Relaxed structures: Aem2 Ta3S2(010) on Im-3m Mo(110)

1 cell of Ta3S2(010) on 6 of Mo(110), with [001] along [1-1-1]; the film is strained by +3.2% and −2.9% in the plane and +0.5% along its normal. The learned potential PET-MAD placed the film on the substrate, for up to three pairs of terminations. DFT then relaxed up to 6 Å on each side of the interface, with the rest of the substrate held and the rest of the film rigid, and the same atoms of each slab alone.

The interface (36 Mo, 16 S and 24 Ta atoms), relaxed in r2SCAN+rVV10:
76
Lattice="-5.4539 0 0 0 -7.713 0 0 0 43.2" pbc="T T F"
Mo -4.546 -6.425 7.38
Mo -1.819 -6.425 7.38
Mo -2.728 -3.854 7.38
Mo -0.001 -3.854 7.38
Mo -3.637 -1.283 7.38
Mo -0.91 -1.283 7.38
Mo -3.636 -5.142 9.5
Mo -0.909 -5.142 9.5
Mo -4.545 -2.571 9.5
Mo -1.818 -2.571 9.5
Mo -2.727 0 9.5
Mo 0 0 9.5
Mo -4.545 -6.428 11.726
Mo -1.818 -6.428 11.726
Mo -2.727 -3.857 11.726
Mo 0 -3.857 11.726
Mo -3.636 -1.286 11.726
Mo -0.909 -1.286 11.726
Mo -2.724 -7.706 13.95
Mo -0.003 -7.705 13.94
Mo -1.804 -2.578 13.949
Mo -3.637 -5.14 13.959
Mo -0.902 -5.134 13.958
Mo -4.535 -2.567 13.953
Mo -3.646 -1.284 16.108
Mo -4.554 -6.422 16.212
Mo -1.801 -6.425 16.174
Mo -2.714 -3.851 16.215
Mo -5.439 -3.848 16.198
Mo -0.903 -1.285 16.168
Mo -2.726 -0.067 18.206
Mo -4.53 -2.471 18.268
Mo -3.551 -5.201 18.425
Mo -0.881 -5.07 18.385
Mo -1.846 -2.528 18.435
Mo -5.449 -7.696 18.497
S -2.039 -6.56 20.077
S -4.848 -3.949 20.091
S -1.945 -2.081 21.131
S -4.679 -0.667 21.112
Ta -5.392 -6.032 21.233
Ta -2.646 -4.448 21.202
Ta -2.64 -7.473 22.242
Ta -5.342 -2.977 22.257
Ta -3.954 -5.208 23.641
Ta -1.228 -5.241 23.639
Ta -2.5 -2.548 23.584
Ta -5.246 -0.191 23.584
Ta -2.607 -7.403 25.057
Ta -5.335 -3.045 25.055
S -1.976 -2.039 25.933
S -4.697 -0.696 25.936
Ta -5.332 -6.038 26.063
Ta -2.606 -4.411 26.064
S -1.959 -6.515 27.232
S -4.69 -3.93 27.229
S -4.692 -6.515 28.67
S -1.967 -3.929 28.67
Ta -2.611 -6.038 29.838
Ta -5.342 -4.411 29.839
S -4.701 -2.041 29.961
S -1.974 -0.695 29.963
Ta -5.336 -7.404 30.845
Ta -2.607 -3.044 30.845
Ta -3.927 -5.234 32.242
Ta -1.2 -5.215 32.242
Ta -5.273 -2.581 32.276
Ta -2.545 -0.155 32.279
Ta -5.323 -7.416 33.698
Ta -2.596 -3.031 33.697
Ta -2.595 -6 34.615
Ta -5.325 -4.449 34.618
S -4.713 -2.092 34.633
S -1.982 -0.644 34.636
S -4.643 -6.413 35.913
S -1.92 -4.038 35.911

The strained slab of Aem2 Ta3S2(010) alone (16 S and 24 Ta atoms), relaxed in r2SCAN+rVV10:
40
Lattice="-5.4539 0 0 0 -7.713 0 0 0 30.24" pbc="T T F"
S -1.846 -6.424 7.115
S -4.574 -4.056 7.114
Ta -5.249 -6.02 8.41
Ta -2.524 -4.461 8.409
S -1.892 -2.091 8.429
S -4.618 -0.677 8.431
Ta -2.528 -7.389 9.333
Ta -5.255 -3.09 9.333
Ta -1.169 -5.253 10.814
Ta -3.896 -5.226 10.814
Ta -2.458 -2.609 10.779
Ta -5.184 -0.157 10.781
Ta -2.547 -7.418 12.227
Ta -5.275 -3.06 12.225
S -1.916 -2.054 13.102
S -4.637 -0.711 13.106
Ta -5.271 -6.054 13.233
Ta -2.546 -4.426 13.234
S -1.899 -6.53 14.402
S -4.63 -3.946 14.399
S -4.632 -6.53 15.84
S -1.907 -3.944 15.84
Ta -2.55 -6.053 17.008
Ta -5.282 -4.426 17.009
S -4.641 -2.056 17.131
S -1.914 -0.71 17.133
Ta -5.276 -7.419 18.015
Ta -2.547 -3.06 18.015
Ta -3.866 -5.25 19.412
Ta -1.139 -5.23 19.413
Ta -5.213 -2.596 19.446
Ta -2.485 -0.171 19.448
Ta -5.263 -7.431 20.868
Ta -2.536 -3.046 20.867
Ta -2.535 -6.015 21.785
Ta -5.265 -4.465 21.788
S -4.652 -2.107 21.803
S -1.922 -0.66 21.806
S -4.583 -6.428 23.082
S -1.859 -4.053 23.081
